Relaxed point defects in LiLaC2N4 (P21/m)

Each is one defect in a periodic cell, named by the atoms that it adds and removes. Nearby atoms may have rearranged, and its site needn't be the most stable one. Unless it was free, the lattice is the bulk crystal's, which may come from another functional.

N in place of one Li atom (C24La12Li11N49, charge +2), loosely relaxed in r2SCAN:
96
Lattice="3.4379 0 9.9744 10.8551 0 0.0399 0 11.3497 0" pbc="T T T"
N 9.199 0.945 0.551
N 3.632 4.699 0.649
N 3.631 8.542 0.649
N 3.683 0.948 0.725
N 9.052 4.7 0.667
N 9.053 8.541 0.667
C 4.838 0.948 1.144
C 4.776 4.724 1.089
C 10.213 4.721 1.093
C 4.775 8.517 1.09
C 10.213 8.521 1.093
C 10.106 0.946 1.301
N 5.973 0.948 1.624
N 5.898 4.746 1.593
N 11.341 4.744 1.567
N 5.897 8.494 1.594
N 11.342 8.501 1.568
La 7.536 2.964 1.883
La 2.216 6.617 1.937
La 7.662 6.627 1.927
La 7.543 10.284 1.887
La 2.26 2.902 2.015
La 2.258 10.347 2.009
N 11.036 0.947 2.213
N 3.112 0.948 3.483
N 9.223 0.948 3.537
N 10.568 0.947 3.486
N 8.528 4.71 3.47
N 3.201 4.753 3.48
Li 10.619 4.84 3.505
Li 10.619 8.407 3.506
N 3.202 8.49 3.479
N 8.528 8.535 3.469
Li 5.226 0.947 3.571
Li 5.274 4.752 3.581
Li 5.274 8.491 3.582
N 11.439 6.623 4.047
N 6.103 2.786 4.058
N 11.545 3.155 4.07
N 6.049 6.621 4.057
N 11.551 10.09 4.07
N 6.097 10.458 4.058
C 2.932 0.946 4.712
C 3.02 4.741 4.713
C 8.356 4.738 4.703
C 3.02 8.497 4.713
C 8.356 8.505 4.702
C 8.79 0.946 4.783
C 5.959 2.792 5.275
C 11.363 3.012 5.262
C 5.927 6.62 5.272
C 11.34 6.621 5.265
C 11.366 10.23 5.262
C 5.956 10.45 5.275
N 2.836 0.944 5.928
N 8.325 0.944 5.862
N 2.911 4.727 5.928
N 8.254 4.762 5.918
N 2.911 8.508 5.927
N 8.253 8.478 5.918
Li 3.644 2.83 6.433
Li 3.641 6.619 6.437
Li 9.054 6.621 6.445
Li 3.643 10.408 6.433
N 5.766 2.787 6.501
N 11.116 2.872 6.474
Li 9.073 3.01 6.478
N 5.735 6.619 6.502
N 11.17 6.619 6.496
Li 9.073 10.229 6.478
N 11.116 10.367 6.474
N 5.764 10.453 6.502
La 12.008 0.942 7.892
La 6.602 4.753 8.05
La 6.602 8.494 8.042
La 12.074 4.752 8.058
La 12.076 8.49 8.057
La 6.569 0.945 8.174
N 2.886 2.807 8.357
N 8.342 2.817 8.369
N 2.937 6.618 8.395
N 8.336 6.62 8.396
N 2.886 10.432 8.358
N 8.342 10.425 8.369
C 3.978 2.764 8.913
C 9.462 2.813 8.874
C 4.063 6.62 8.881
C 9.464 6.619 8.885
C 9.462 10.429 8.874
C 3.978 10.478 8.914
N 10.611 2.814 9.319
N 5.218 6.622 9.312
N 10.615 6.619 9.322
N 10.611 10.427 9.319
N 5.098 2.71 9.427
N 5.098 10.535 9.428

N in place of one Li atom (C24La12Li11N49, charge +1, atomic moments summing to 0.7 μB), loosely relaxed in r2SCAN:
96
Lattice="3.4379 0 9.9744 10.8551 0 0.0399 0 11.3497 0" pbc="T T T"
N 9.119 0.948 0.561
N 3.659 0.947 0.727
N 3.64 4.69 0.655
N 9.055 4.708 0.668
N 9.054 8.533 0.67
N 3.64 8.554 0.656
C 4.815 0.947 1.143
C 4.785 4.714 1.096
C 10.214 4.737 1.095
C 4.786 8.53 1.096
C 10.213 8.505 1.095
C 10.071 0.947 1.273
N 5.953 0.947 1.616
N 5.909 4.738 1.595
N 11.342 4.768 1.569
N 5.909 8.506 1.595
N 11.341 8.474 1.57
La 7.584 2.923 1.898
La 2.245 6.618 1.933
La 7.655 6.614 1.927
La 7.58 10.322 1.895
La 2.218 2.896 2.031
La 2.214 10.353 2.035
N 10.98 0.947 2.178
N 3.101 0.947 3.493
N 9.023 0.947 3.477
N 10.448 0.947 3.488
N 8.538 4.723 3.472
N 3.231 4.765 3.48
Li 10.63 4.848 3.512
Li 10.631 8.394 3.512
N 3.231 8.477 3.48
N 8.539 8.521 3.471
Li 5.22 0.947 3.563
Li 5.293 4.743 3.574
Li 5.293 8.502 3.573
N 11.46 6.622 4.046
N 6.083 2.792 4.061
N 11.63 3.248 4.114
N 6.058 6.623 4.059
N 11.627 9.995 4.112
N 6.086 10.453 4.059
C 2.93 0.945 4.724
C 8.628 0.946 4.716
C 8.37 4.735 4.706
C 3.051 4.758 4.713
C 3.051 8.481 4.713
C 8.372 8.507 4.705
C 5.945 2.798 5.278
C 11.405 3.055 5.285
C 5.939 6.623 5.274
C 11.352 6.621 5.262
C 11.404 10.186 5.283
C 5.946 10.443 5.276
N 2.846 0.944 5.941
N 8.296 0.946 5.853
N 2.942 4.745 5.929
N 8.269 4.747 5.922
N 2.941 8.491 5.928
N 8.271 8.494 5.921
Li 3.638 2.837 6.433
Li 9.072 2.935 6.444
Li 3.662 6.619 6.448
Li 9.056 6.62 6.445
Li 9.072 10.306 6.445
Li 3.637 10.401 6.434
N 5.752 2.796 6.504
N 11.13 2.877 6.493
N 5.753 6.622 6.504
N 11.173 6.621 6.492
N 5.752 10.443 6.503
N 11.13 10.363 6.492
La 11.992 0.936 7.908
La 6.609 4.736 8.038
La 12.076 4.748 8.043
La 6.612 8.508 8.044
La 12.073 8.505 8.045
La 6.576 0.938 8.149
N 2.893 2.813 8.356
N 8.336 2.812 8.367
N 2.952 6.621 8.401
N 8.339 6.621 8.397
N 2.892 10.426 8.356
N 8.335 10.429 8.368
C 3.987 2.772 8.907
C 9.455 2.824 8.874
C 4.078 6.621 8.884
C 9.467 6.621 8.887
C 9.454 10.418 8.875
C 3.986 10.469 8.908
N 10.601 2.836 9.32
N 5.235 6.622 9.312
N 10.618 6.621 9.323
N 10.6 10.406 9.323
N 5.112 2.724 9.413
N 5.111 10.518 9.414
